Relaxed structures: Pnma BaCO3(001) on C2/c BiVO4(11-1)

2 cells of BaCO3(001) on 2 of BiVO4(11-1), with [010] along [101]; the film is strained by +0.8% and −3.9% in the plane and +1.7% along its normal. The learned potential PET-MAD placed the film on the substrate, for up to three pairs of terminations. DFT then relaxed up to 6 Å on each side of the interface, with the rest of the substrate held and the rest of the film rigid, and the same atoms of each slab alone.

The strained slab of Pnma BaCO3(001) alone (20 Ba, 20 C and 60 O atoms), relaxed in r2SCAN+rVV10:
100
Lattice="5.1177 0 0 -0.0016 12.6431 0 0 0 34.56" pbc="T T F"
O 2.399 0.658 6.851
Ba 4.958 1.604 6.858
O 2.399 6.979 6.851
Ba 4.958 7.926 6.858
O 1.279 3.604 7.635
O 3.52 3.602 7.636
O 1.278 9.926 7.635
O 3.519 9.924 7.636
C 2.399 0.527 8.126
C 2.399 6.849 8.126
C 2.399 3.62 8.254
C 2.398 9.941 8.254
O 1.286 0.495 8.782
O 3.514 0.493 8.781
O 1.285 6.817 8.782
O 3.513 6.815 8.781
O 2.399 3.677 9.558
O 2.398 9.999 9.558
Ba 4.958 4.697 9.737
Ba 4.957 11.019 9.737
Ba 2.4 1.507 11.217
Ba 2.399 7.829 11.217
O 4.958 2.543 11.427
O 4.958 8.864 11.427
O 0.957 5.712 12.134
O 3.839 5.703 12.134
O 0.956 12.033 12.134
O 3.838 12.024 12.134
C 4.958 2.565 12.718
C 4.957 8.886 12.718
C 4.957 5.725 12.778
C 4.956 12.047 12.778
O 3.841 2.544 13.363
O 0.959 2.552 13.362
O 0.958 8.874 13.362
O 3.84 8.865 13.363
O 4.957 5.711 14.077
O 4.956 12.033 14.077
Ba 2.398 4.675 14.273
Ba 2.397 10.997 14.273
Ba 4.959 1.561 15.758
Ba 4.958 7.883 15.758
O 2.4 0.527 15.953
O 2.399 6.849 15.953
O 1.282 3.691 16.665
O 3.518 3.685 16.665
O 1.281 10.013 16.665
O 3.517 10.007 16.665
C 2.4 0.51 17.252
C 2.4 3.671 17.31
C 2.399 6.831 17.252
C 2.399 9.992 17.31
O 1.282 0.529 17.896
O 3.517 0.522 17.896
O 3.516 6.843 17.896
O 1.281 6.851 17.896
O 2.4 3.686 18.609
O 2.399 10.008 18.609
Ba 4.96 4.721 18.805
Ba 4.959 11.043 18.805
Ba 2.399 1.513 20.289
Ba 2.399 7.835 20.289
O 4.958 2.548 20.485
O 4.957 8.869 20.485
O 0.957 5.712 21.2
O 3.839 5.703 21.199
O 0.956 12.033 21.2
O 3.838 12.024 21.199
C 4.958 2.565 21.784
C 4.957 5.725 21.844
C 4.957 8.886 21.784
C 4.956 12.047 21.844
O 3.841 2.544 22.428
O 0.959 2.552 22.427
O 0.958 8.874 22.427
O 3.84 8.865 22.428
O 4.957 5.701 23.135
O 4.956 12.022 23.135
Ba 2.398 4.668 23.346
Ba 2.398 10.989 23.346
Ba 4.959 1.544 24.814
Ba 4.958 7.865 24.814
O 2.398 0.536 24.996
O 2.397 6.858 24.996
O 1.293 3.647 25.791
O 3.515 3.643 25.794
O 1.292 9.968 25.791
O 3.514 9.965 25.794
C 2.399 0.462 26.299
C 2.398 6.783 26.299
C 2.403 3.686 26.449
C 2.402 10.007 26.449
O 1.281 0.442 26.92
O 3.519 0.429 26.915
O 1.28 6.764 26.92
O 3.518 6.75 26.915
O 2.402 3.834 27.722
Ba 4.963 4.774 27.707
O 2.401 10.155 27.722
Ba 4.962 11.096 27.707
